Relaxed structures from a DFT study of these cases:
- diethyl disulfide adsorbed on bare Cu(111)
- the reaction Et2S2 → C2H5S* + C2H5S* (Et2S2 = diethyl disulfide) on bare Cu(111)

They can include metastable forms and reference structures, such as a clean host or a free molecule. Learned potentials proposed many of the starting structures, and made any amorphous part.

A molecule (4 C, 10 H and 2 S atoms), relaxed in r2SCAN+rVV10:
16
pbc="F F F"
C 2.829 -0.034 -0.308
C 1.618 -0.938 -0.416
S 0.52 -0.882 1.043
S -0.213 1.013 1.029
C -1.684 0.903 -0.048
C -2.8 0.053 0.522
H 3.439 -0.302 0.555
H 2.519 1.006 -0.198
H 3.445 -0.112 -1.207
H 1.022 -0.716 -1.303
H 1.905 -1.992 -0.471
H -1.99 1.948 -0.162
H -1.364 0.55 -1.03
H -3.145 0.452 1.476
H -2.455 -0.969 0.684
H -3.646 0.021 -0.167

A slab (4 C, 64 Cu, 10 H and 2 S atoms), relaxed in r2SCAN+rVV10 with the first 32 atoms held:
80
Lattice="10.07 0 0 -5.035 8.7209 0 0 0 27.5" pbc="T T F"
Cu 0 1.454 6
Cu 2.518 1.454 6
Cu 5.035 1.454 6
Cu 7.552 1.454 6
Cu -1.259 3.634 6
Cu 1.259 3.634 6
Cu 3.776 3.634 6
Cu 6.294 3.634 6
Cu -2.518 5.814 6
Cu 0 5.814 6
Cu 2.518 5.814 6
Cu 5.035 5.814 6
Cu -3.776 7.994 6
Cu -1.259 7.994 6
Cu 1.259 7.994 6
Cu 3.776 7.994 6
Cu 1.259 0.727 8.056
Cu 3.776 0.727 8.056
Cu 6.294 0.727 8.056
Cu 8.811 0.727 8.056
Cu 0 2.907 8.056
Cu 2.518 2.907 8.056
Cu 5.035 2.907 8.056
Cu 7.552 2.907 8.056
Cu -1.259 5.087 8.056
Cu 1.259 5.087 8.056
Cu 3.776 5.087 8.056
Cu 6.294 5.087 8.056
Cu -2.518 7.267 8.056
Cu 0 7.267 8.056
Cu 2.518 7.267 8.056
Cu 5.035 7.267 8.056
Cu -0.005 0.008 10.09
Cu 2.505 0.008 10.085
Cu 5.039 0 10.118
Cu 7.535 -0.001 10.119
Cu 1.249 2.184 10.092
Cu 3.766 2.184 10.096
Cu 6.287 2.184 10.101
Cu 8.808 2.183 10.088
Cu -0.007 4.376 10.119
Cu 2.508 4.362 10.092
Cu 5.028 4.366 10.101
Cu 7.545 4.363 10.097
Cu -1.254 6.536 10.117
Cu 3.771 6.548 10.087
Cu 6.284 6.549 10.092
Cu 1.239 6.553 10.15
Cu -0.006 1.458 12.137
Cu 2.505 1.458 12.139
Cu 5.017 1.486 12.126
Cu 7.558 1.481 12.13
Cu -1.283 3.617 12.13
Cu 1.265 3.614 12.123
Cu 3.773 3.636 12.144
Cu 6.282 3.641 12.146
Cu -2.556 5.813 12.117
Cu 2.555 5.798 12.099
Cu 5.032 5.818 12.144
Cu -3.787 8.001 12.139
Cu -1.306 8.015 12.095
Cu 3.798 7.999 12.115
Cu -0.034 5.785 12.222
Cu 1.275 8.034 12.222
S 0.304 5.916 14.512
S 0.938 7.917 14.515
H -1.9 6.771 14.864
H 3.141 7.059 14.877
H 8.021 0.065 15.18
H -1.745 5.045 15.169
C -1.3 6.021 15.387
C 2.538 7.81 15.396
C -1.168 6.291 16.869
C 2.397 7.543 16.877
H -0.695 7.257 17.047
H 1.917 6.58 17.055
H -2.16 6.313 17.326
H 3.386 7.514 17.34
H -0.579 5.518 17.364
H 1.811 8.321 17.369

A slab (4 C, 64 Cu, 10 H and 2 S atoms), relaxed in r2SCAN+rVV10 with the first 32 atoms held:
80
Lattice="10.07 0 0 -5.035 8.7209 0 0 0 27.5" pbc="T T F"
Cu 0 1.454 6
Cu 2.518 1.454 6
Cu 5.035 1.454 6
Cu 7.552 1.454 6
Cu -1.259 3.634 6
Cu 1.259 3.634 6
Cu 3.776 3.634 6
Cu 6.294 3.634 6
Cu -2.518 5.814 6
Cu 0 5.814 6
Cu 2.518 5.814 6
Cu 5.035 5.814 6
Cu -3.776 7.994 6
Cu -1.259 7.994 6
Cu 1.259 7.994 6
Cu 3.776 7.994 6
Cu 1.259 0.727 8.056
Cu 3.776 0.727 8.056
Cu 6.294 0.727 8.056
Cu 8.811 0.727 8.056
Cu 0 2.907 8.056
Cu 2.518 2.907 8.056
Cu 5.035 2.907 8.056
Cu 7.552 2.907 8.056
Cu -1.259 5.087 8.056
Cu 1.259 5.087 8.056
Cu 3.776 5.087 8.056
Cu 6.294 5.087 8.056
Cu -2.518 7.267 8.056
Cu 0 7.267 8.056
Cu 2.518 7.267 8.056
Cu 5.035 7.267 8.056
Cu -0.008 0.023 10.111
Cu 7.551 0.004 10.089
Cu -1.257 2.187 10.1
Cu 1.242 2.19 10.102
Cu 3.766 2.19 10.091
Cu 6.29 2.188 10.086
Cu -2.518 4.382 10.125
Cu 0.006 4.368 10.146
Cu 2.499 4.354 10.124
Cu 5.028 4.369 10.088
Cu -3.769 6.535 10.11
Cu -1.262 6.53 10.107
Cu 1.246 6.534 10.113
Cu 3.775 6.546 10.077
Cu -2.524 8.717 10.097
Cu -0.008 8.714 10.1
Cu 2.533 1.443 12.095
Cu 5.028 1.457 12.123
Cu 7.515 1.451 12.116
Cu -1.311 3.626 12.119
Cu 3.804 3.637 12.128
Cu 6.269 3.63 12.123
Cu 2.545 5.829 12.124
Cu 5.014 5.818 12.125
Cu -3.805 8 12.109
Cu -1.27 8.007 12.129
Cu 1.279 8.021 12.12
Cu 3.761 7.985 12.124
Cu -0.034 1.415 12.194
Cu 1.331 3.643 12.216
Cu -2.578 5.846 12.234
Cu 0.056 5.859 12.199
S 0.361 2.678 14.003
S -1.225 6.042 14.033
H -1.302 8.462 14.438
H 3.332 2.631 14.705
H 1.65 0.771 14.752
H 1.085 7.806 14.785
C -1.044 7.587 15.046
C 1.426 1.741 15.2
C 2.677 2.503 15.574
C 0.359 7.704 15.598
H -1.793 7.491 15.836
H 2.436 3.495 15.961
H 0.779 1.579 16.064
H 0.629 6.824 16.183
H 0.441 8.589 16.236
H 3.235 1.957 16.341

A slab (4 C, 64 Cu, 10 H and 2 S atoms), relaxed in r2SCAN+rVV10 with the first 32 atoms held:
80
Lattice="10.07 0 0 -5.035 8.7209 0 0 0 27.5" pbc="T T F"
Cu 0 1.454 6
Cu 2.518 1.454 6
Cu 5.035 1.454 6
Cu 7.552 1.454 6
Cu -1.259 3.634 6
Cu 1.259 3.634 6
Cu 3.776 3.634 6
Cu 6.294 3.634 6
Cu -2.518 5.814 6
Cu 0 5.814 6
Cu 2.518 5.814 6
Cu 5.035 5.814 6
Cu -3.776 7.994 6
Cu -1.259 7.994 6
Cu 1.259 7.994 6
Cu 3.776 7.994 6
Cu 1.259 0.727 8.056
Cu 3.776 0.727 8.056
Cu 6.294 0.727 8.056
Cu 8.811 0.727 8.056
Cu 0 2.907 8.056
Cu 2.518 2.907 8.056
Cu 5.035 2.907 8.056
Cu 7.552 2.907 8.056
Cu -1.259 5.087 8.056
Cu 1.259 5.087 8.056
Cu 3.776 5.087 8.056
Cu 6.294 5.087 8.056
Cu -2.518 7.267 8.056
Cu 0 7.267 8.056
Cu 2.518 7.267 8.056
Cu 5.035 7.267 8.056
Cu 2.506 0.005 10.089
Cu 5.03 0.005 10.092
Cu 7.546 0.002 10.091
Cu 10.059 0.005 10.091
Cu 1.249 2.182 10.089
Cu 3.769 2.185 10.099
Cu 6.288 2.184 10.095
Cu 8.802 2.18 10.085
Cu -2.527 4.377 10.117
Cu -0.007 4.382 10.118
Cu 2.511 4.367 10.097
Cu 5.026 4.367 10.098
Cu -3.774 6.539 10.119
Cu 1.239 6.541 10.12
Cu 3.768 6.55 10.087
Cu -1.267 6.53 10.153
Cu -0.009 1.458 12.137
Cu 2.507 1.468 12.136
Cu 5.025 1.465 12.144
Cu 7.544 1.457 12.135
Cu -1.259 3.6 12.096
Cu 1.268 3.618 12.116
Cu 3.767 3.637 12.145
Cu 6.261 3.62 12.122
Cu 2.533 5.819 12.125
Cu 4.998 5.821 12.132
Cu -3.8 8.024 12.119
Cu -1.271 8.047 12.104
Cu 1.262 8.026 12.123
Cu 3.766 8.003 12.137
Cu -2.572 5.834 12.221
Cu 0.035 5.82 12.236
S -2.23 5.33 14.451
S -0.263 6.015 14.56
H -3.555 8.101 14.575
H 2.54 5.189 14.741
H 0.478 3.756 14.871
C 0.573 4.662 15.476
C -3.081 7.818 15.52
H -2.057 8.196 15.51
H 5.934 5.925 15.638
C 2.024 5.048 15.696
C -3.119 6.322 15.72
H 2.533 4.242 16.229
H 2.112 5.966 16.279
H -3.624 8.312 16.329
H 0.033 4.535 16.416
H -2.708 6.015 16.684

A slab (4 C, 64 Cu, 10 H and 2 S atoms), relaxed in r2SCAN+rVV10 with the first 32 atoms held:
80
Lattice="10.07 0 0 -5.035 8.7209 0 0 0 27.5" pbc="T T F"
Cu 0 1.454 6
Cu 2.518 1.454 6
Cu 5.035 1.454 6
Cu 7.552 1.454 6
Cu -1.259 3.634 6
Cu 1.259 3.634 6
Cu 3.776 3.634 6
Cu 6.294 3.634 6
Cu -2.518 5.814 6
Cu 0 5.814 6
Cu 2.518 5.814 6
Cu 5.035 5.814 6
Cu -3.776 7.994 6
Cu -1.259 7.994 6
Cu 1.259 7.994 6
Cu 3.776 7.994 6
Cu 1.259 0.727 8.056
Cu 3.776 0.727 8.056
Cu 6.294 0.727 8.056
Cu 8.811 0.727 8.056
Cu 0 2.907 8.056
Cu 2.518 2.907 8.056
Cu 5.035 2.907 8.056
Cu 7.552 2.907 8.056
Cu -1.259 5.087 8.056
Cu 1.259 5.087 8.056
Cu 3.776 5.087 8.056
Cu 6.294 5.087 8.056
Cu -2.518 7.267 8.056
Cu 0 7.267 8.056
Cu 2.518 7.267 8.056
Cu 5.035 7.267 8.056
Cu 2.506 0.005 10.091
Cu 5.034 0.002 10.107
Cu 7.534 0 10.14
Cu 10.054 0.005 10.096
Cu 1.241 2.176 10.103
Cu 3.768 2.19 10.073
Cu 6.297 2.18 10.116
Cu 8.804 2.16 10.126
Cu 0.001 4.373 10.103
Cu 2.518 4.378 10.098
Cu 5.029 4.363 10.085
Cu 7.546 4.359 10.088
Cu -1.249 6.54 10.102
Cu 6.284 6.546 10.085
Cu 1.268 6.553 10.114
Cu 3.756 6.553 10.144
Cu 2.547 1.46 12.122
Cu 4.99 1.481 12.125
Cu 1.275 3.622 12.104
Cu 3.79 3.624 12.125
Cu -1.267 3.657 12.103
Cu 6.28 3.657 12.131
Cu -2.523 5.809 12.12
Cu 5.054 5.797 12.121
Cu -3.759 7.972 12.114
Cu -1.309 8.007 12.123
Cu 0.103 1.482 12.185
Cu 7.449 1.492 12.192
Cu 2.543 5.746 12.221
Cu -0.006 5.815 12.16
Cu 1.156 8.031 12.198
Cu 3.788 7.963 12.166
S 8.877 0.76 13.845
S 1.397 6.612 13.982
H -0.196 4.928 14.73
H -1.53 7.046 14.666
H 5.694 7.249 14.715
C 0.19 5.847 15.176
H 1.338 0.062 15.278
C -0.918 6.808 15.542
C -4.467 8.033 15.473
C 4.221 8.644 15.453
H 3.433 7.898 15.574
H -0.52 7.743 15.941
H 0.802 5.583 16.041
H 9.137 0.698 16.211
H -1.569 6.355 16.295
H -4.274 7.583 16.451

A slab (4 C, 64 Cu, 10 H and 2 S atoms), relaxed in r2SCAN+rVV10 with the first 32 atoms held:
80
Lattice="10.07 0 0 -5.035 8.7209 0 0 0 27.5" pbc="T T F"
Cu 0 1.454 6
Cu 2.518 1.454 6
Cu 5.035 1.454 6
Cu 7.552 1.454 6
Cu -1.259 3.634 6
Cu 1.259 3.634 6
Cu 3.776 3.634 6
Cu 6.294 3.634 6
Cu -2.518 5.814 6
Cu 0 5.814 6
Cu 2.518 5.814 6
Cu 5.035 5.814 6
Cu -3.776 7.994 6
Cu -1.259 7.994 6
Cu 1.259 7.994 6
Cu 3.776 7.994 6
Cu 1.259 0.727 8.056
Cu 3.776 0.727 8.056
Cu 6.294 0.727 8.056
Cu 8.811 0.727 8.056
Cu 0 2.907 8.056
Cu 2.518 2.907 8.056
Cu 5.035 2.907 8.056
Cu 7.552 2.907 8.056
Cu -1.259 5.087 8.056
Cu 1.259 5.087 8.056
Cu 3.776 5.087 8.056
Cu 6.294 5.087 8.056
Cu -2.518 7.267 8.056
Cu 0 7.267 8.056
Cu 2.518 7.267 8.056
Cu 5.035 7.267 8.056
Cu 2.505 0.009 10.084
Cu 5.038 0 10.117
Cu 7.533 -0.001 10.121
Cu 10.063 0.008 10.091
Cu 1.248 2.185 10.091
Cu 3.766 2.184 10.096
Cu 6.288 2.184 10.1
Cu 8.807 2.182 10.088
Cu -0.007 4.375 10.119
Cu 2.508 4.362 10.092
Cu 5.028 4.364 10.099
Cu 7.545 4.362 10.097
Cu -1.254 6.536 10.116
Cu 3.77 6.548 10.088
Cu 6.284 6.548 10.09
Cu 1.238 6.554 10.151
Cu -0.007 1.458 12.137
Cu 2.504 1.46 12.135
Cu 5.018 1.489 12.123
Cu 7.556 1.482 12.133
Cu -1.283 3.617 12.128
Cu 1.264 3.614 12.125
Cu 3.772 3.636 12.143
Cu 6.282 3.64 12.147
Cu -2.556 5.812 12.115
Cu 2.55 5.798 12.102
Cu 5.033 5.816 12.135
Cu -3.788 8.001 12.135
Cu -1.308 8.014 12.092
Cu 3.794 8 12.117
Cu -0.032 5.783 12.225
Cu 1.281 8.031 12.226
S 0.262 5.928 14.537
S 0.693 7.97 14.473
H 3.755 7.661 14.57
H -2.042 6.517 14.79
H -1.675 4.853 15.243
C -1.361 5.894 15.378
H 3.055 6.31 15.471
C 3.268 7.38 15.509
H 7.243 0.545 15.667
C 2.014 8.191 15.735
H 3.975 7.562 16.322
H 1.548 7.984 16.7
C -1.295 6.304 16.833
H -0.98 7.345 16.927
H -2.286 6.217 17.284
H -0.603 5.675 17.396

A slab (4 C, 64 Cu, 10 H and 2 S atoms), relaxed in r2SCAN+rVV10 with the first 32 atoms held:
80
Lattice="10.07 0 0 -5.035 8.7209 0 0 0 27.5" pbc="T T F"
Cu 0 1.454 6
Cu 2.518 1.454 6
Cu 5.035 1.454 6
Cu 7.552 1.454 6
Cu -1.259 3.634 6
Cu 1.259 3.634 6
Cu 3.776 3.634 6
Cu 6.294 3.634 6
Cu -2.518 5.814 6
Cu 0 5.814 6
Cu 2.518 5.814 6
Cu 5.035 5.814 6
Cu -3.776 7.994 6
Cu -1.259 7.994 6
Cu 1.259 7.994 6
Cu 3.776 7.994 6
Cu 1.259 0.727 8.056
Cu 3.776 0.727 8.056
Cu 6.294 0.727 8.056
Cu 8.811 0.727 8.056
Cu 0 2.907 8.056
Cu 2.518 2.907 8.056
Cu 5.035 2.907 8.056
Cu 7.552 2.907 8.056
Cu -1.259 5.087 8.056
Cu 1.259 5.087 8.056
Cu 3.776 5.087 8.056
Cu 6.294 5.087 8.056
Cu -2.518 7.267 8.056
Cu 0 7.267 8.056
Cu 2.518 7.267 8.056
Cu 5.035 7.267 8.056
Cu 0.001 0.002 10.073
Cu 7.542 0 10.109
Cu -1.26 2.186 10.09
Cu 1.253 2.195 10.104
Cu 3.776 2.172 10.101
Cu 6.276 2.172 10.106
Cu -2.519 4.364 10.087
Cu 0.001 4.37 10.098
Cu 2.492 4.377 10.125
Cu 5.027 4.366 10.089
Cu -1.248 6.549 10.143
Cu 3.765 6.537 10.114
Cu 6.29 6.544 10.083
Cu 1.257 6.557 10.139
Cu -2.514 8.711 10.095
Cu -0.003 8.706 10.112
Cu -0.022 1.426 12.122
Cu 2.49 1.444 12.105
Cu 7.575 1.491 12.126
Cu -1.302 3.628 12.116
Cu 3.786 3.628 12.099
Cu 6.277 3.638 12.129
Cu -2.552 5.803 12.119
Cu 5.053 5.814 12.127
Cu -3.805 7.987 12.121
Cu 3.81 8.023 12.124
Cu 5.025 1.459 12.162
Cu 1.214 3.529 12.181
Cu -0.04 5.818 12.164
Cu 2.599 5.89 12.192
Cu -1.343 8.005 12.209
Cu 1.325 8.066 12.2
S 1.281 5.028 13.83
S -0.056 8.549 13.986
H 2.735 1.768 14.627
H 5.216 2.135 14.738
H -1.521 5.668 14.815
H -1.191 3.957 15.125
C 4.759 1.244 15.174
C 3.303 1.462 15.514
C -0.992 4.973 15.473
C 0.488 5.275 15.483
H 0.688 6.319 15.73
H 2.844 0.555 15.91
H 5.341 0.949 16.05
H 1.042 4.628 16.164
H 3.21 2.257 16.26
H -1.397 5.081 16.483

A slab (4 C, 64 Cu, 10 H and 2 S atoms), relaxed in r2SCAN+rVV10 with the first 32 atoms held:
80
Lattice="10.07 0 0 -5.035 8.7209 0 0 0 27.5" pbc="T T F"
Cu 0 1.454 6
Cu 2.518 1.454 6
Cu 5.035 1.454 6
Cu 7.552 1.454 6
Cu -1.259 3.634 6
Cu 1.259 3.634 6
Cu 3.776 3.634 6
Cu 6.294 3.634 6
Cu -2.518 5.814 6
Cu 0 5.814 6
Cu 2.518 5.814 6
Cu 5.035 5.814 6
Cu -3.776 7.994 6
Cu -1.259 7.994 6
Cu 1.259 7.994 6
Cu 3.776 7.994 6
Cu 1.259 0.727 8.056
Cu 3.776 0.727 8.056
Cu 6.294 0.727 8.056
Cu 8.811 0.727 8.056
Cu 0 2.907 8.056
Cu 2.518 2.907 8.056
Cu 5.035 2.907 8.056
Cu 7.552 2.907 8.056
Cu -1.259 5.087 8.056
Cu 1.259 5.087 8.056
Cu 3.776 5.087 8.056
Cu 6.294 5.087 8.056
Cu -2.518 7.267 8.056
Cu 0 7.267 8.056
Cu 2.518 7.267 8.056
Cu 5.035 7.267 8.056
Cu 7.546 0.002 10.089
Cu 1.249 2.191 10.091
Cu 3.772 2.183 10.083
Cu 6.29 2.185 10.09
Cu 8.801 2.181 10.08
Cu -2.524 4.388 10.127
Cu -0.01 4.374 10.103
Cu 2.514 4.376 10.106
Cu 5.036 4.369 10.094
Cu -1.254 6.527 10.134
Cu 1.254 6.539 10.119
Cu 3.756 6.536 10.126
Cu -3.774 6.551 10.114
Cu -5.022 8.712 10.114
Cu -2.536 8.72 10.094
Cu -0.016 8.715 10.095
Cu -0.02 1.477 12.119
Cu 2.512 1.485 12.109
Cu 5.024 1.462 12.129
Cu 7.541 1.462 12.132
Cu -1.276 3.607 12.115
Cu 1.255 3.612 12.108
Cu 3.79 3.619 12.117
Cu 6.279 3.613 12.128
Cu 5.015 5.792 12.11
Cu -1.266 8.03 12.109
Cu 1.246 8.042 12.112
Cu 3.754 8.024 12.112
Cu -2.51 5.777 12.227
Cu -0.022 5.798 12.208
Cu 2.554 5.81 12.231
Cu -3.811 8.05 12.211
S -3.228 6.903 14.045
S 1.245 5.912 14.062
H 1.594 3.538 14.475
H -1.052 7.889 14.551
H 2.363 1.087 14.651
H -0.884 3.892 14.746
C 1.198 4.363 15.079
C -1.998 7.808 15.096
C 2.517 0.442 15.525
C -0.196 4.062 15.581
H 1.9 4.544 15.897
H -1.831 7.152 15.952
H 1.566 0.355 16.051
H 3.242 0.931 16.182
H -0.185 3.159 16.198
H -0.589 4.886 16.179

A slab (4 C, 64 Cu, 10 H and 2 S atoms), relaxed in r2SCAN+rVV10 with the first 32 atoms held:
80
Lattice="10.07 0 0 -5.035 8.7209 0 0 0 27.5" pbc="T T F"
Cu 0 1.454 6
Cu 2.518 1.454 6
Cu 5.035 1.454 6
Cu 7.553 1.454 6
Cu -1.259 3.634 6
Cu 1.259 3.634 6
Cu 3.776 3.634 6
Cu 6.294 3.634 6
Cu -2.517 5.814 6
Cu 0 5.814 6
Cu 2.517 5.814 6
Cu 5.035 5.814 6
Cu -3.776 7.994 6
Cu -1.259 7.994 6
Cu 1.259 7.994 6
Cu 3.776 7.994 6
Cu 1.259 0.727 8.055
Cu 3.776 0.727 8.055
Cu 6.294 0.727 8.055
Cu 8.811 0.727 8.055
Cu 0 2.907 8.055
Cu 2.517 2.907 8.055
Cu 5.035 2.907 8.055
Cu 7.552 2.907 8.055
Cu -1.259 5.087 8.055
Cu 1.259 5.087 8.055
Cu 3.776 5.087 8.055
Cu 6.294 5.087 8.055
Cu -2.518 7.267 8.055
Cu 0 7.267 8.055
Cu 2.518 7.267 8.055
Cu 5.035 7.267 8.055
Cu 2.509 0.018 10.118
Cu 5.026 0.004 10.098
Cu 7.546 0.003 10.1
Cu 10.062 0.001 10.086
Cu 3.758 2.178 10.119
Cu 6.287 2.187 10.095
Cu 8.803 2.187 10.092
Cu 0.001 4.357 10.116
Cu 2.494 4.357 10.118
Cu 5.031 4.367 10.086
Cu 7.544 4.367 10.091
Cu -1.271 6.542 10.085
Cu 1.251 6.545 10.095
Cu 3.772 6.545 10.091
Cu 6.286 6.541 10.09
Cu 1.264 2.191 10.152
Cu -0.049 1.427 12.102
Cu 5.054 1.453 12.125
Cu 7.537 1.455 12.144
Cu -1.3 3.638 12.121
Cu 6.284 3.642 12.137
Cu 3.795 3.665 12.101
Cu -2.532 5.817 12.133
Cu -0.022 5.842 12.121
Cu 2.517 5.846 12.119
Cu 5.026 5.82 12.141
Cu -3.804 7.975 12.115
Cu -1.257 7.978 12.122
Cu 1.252 8.002 12.143
Cu 3.762 7.994 12.144
Cu 2.526 1.42 12.228
Cu 1.228 3.678 12.227
S 2.63 1.824 14.516
S 1.116 3.261 14.51
H 0.567 6.143 14.705
H -1.901 7.648 14.685
H 0.967 0.155 14.971
H 2.756 4.95 14.976
C 1.865 0.479 15.505
C 1.865 4.607 15.509
C 0.844 5.717 15.674
C -2.166 8.073 15.659
H -1.252 8.411 16.15
H -0.063 5.362 16.168
H 1.278 6.52 16.274
H -2.611 7.275 16.256
H 1.585 0.917 16.464
H 2.153 4.165 16.464

A slab (4 C, 64 Cu, 10 H and 2 S atoms), relaxed in r2SCAN+rVV10 with the first 32 atoms held:
80
Lattice="10.07 0 0 -5.035 8.7209 0 0 0 27.5" pbc="T T F"
Cu 0 1.454 6
Cu 2.518 1.454 6
Cu 5.035 1.454 6
Cu 7.552 1.454 6
Cu -1.259 3.634 6
Cu 1.259 3.634 6
Cu 3.776 3.634 6
Cu 6.294 3.634 6
Cu -2.518 5.814 6
Cu 0 5.814 6
Cu 2.518 5.814 6
Cu 5.035 5.814 6
Cu -3.776 7.994 6
Cu -1.259 7.994 6
Cu 1.259 7.994 6
Cu 3.776 7.994 6
Cu 1.259 0.727 8.056
Cu 3.776 0.727 8.056
Cu 6.294 0.727 8.056
Cu 8.811 0.727 8.056
Cu 0 2.907 8.056
Cu 2.518 2.907 8.056
Cu 5.035 2.907 8.056
Cu 7.552 2.907 8.056
Cu -1.259 5.087 8.056
Cu 1.259 5.087 8.056
Cu 3.776 5.087 8.056
Cu 6.294 5.087 8.056
Cu -2.518 7.267 8.056
Cu 0 7.267 8.056
Cu 2.518 7.267 8.056
Cu 5.035 7.267 8.056
Cu 7.55 0.008 10.085
Cu 1.253 2.199 10.125
Cu 3.766 2.179 10.092
Cu 6.292 2.184 10.088
Cu 8.806 2.18 10.086
Cu 0.002 4.357 10.097
Cu 2.504 4.37 10.124
Cu 5.028 4.368 10.088
Cu 7.546 4.368 10.083
Cu 1.263 6.544 10.104
Cu 3.751 6.536 10.127
Cu -3.781 6.561 10.106
Cu -1.259 6.555 10.116
Cu -5.021 8.714 10.112
Cu -2.525 8.713 10.105
Cu -0.022 8.717 10.116
Cu -0.04 1.464 12.118
Cu 2.526 1.464 12.099
Cu 5.055 1.48 12.119
Cu 7.543 1.465 12.134
Cu -1.293 3.626 12.109
Cu 3.807 3.622 12.107
Cu 6.29 3.639 12.131
Cu -2.523 5.779 12.109
Cu -0.009 5.813 12.099
Cu 5.036 5.809 12.11
Cu 1.27 8.029 12.112
Cu 3.759 8.02 12.121
Cu 1.217 3.599 12.227
Cu 2.527 5.862 12.232
Cu -3.824 8.017 12.219
Cu -1.211 8.017 12.223
S 1.9 4.715 14.063
S -2.524 7.936 14.055
H -0.351 5.59 14.446
H 2.866 1.602 14.452
H 0.392 1.274 14.718
H 1.16 7.577 14.713
C 2.466 0.778 15.054
C 0.56 5.531 15.052
C 1.073 1.086 15.555
C 0.98 6.895 15.551
H 3.163 0.602 15.876
H 0.363 4.84 15.875
H 0.668 0.26 16.142
H 1.893 6.838 16.145
H 1.095 1.984 16.177
H 0.184 7.323 16.166
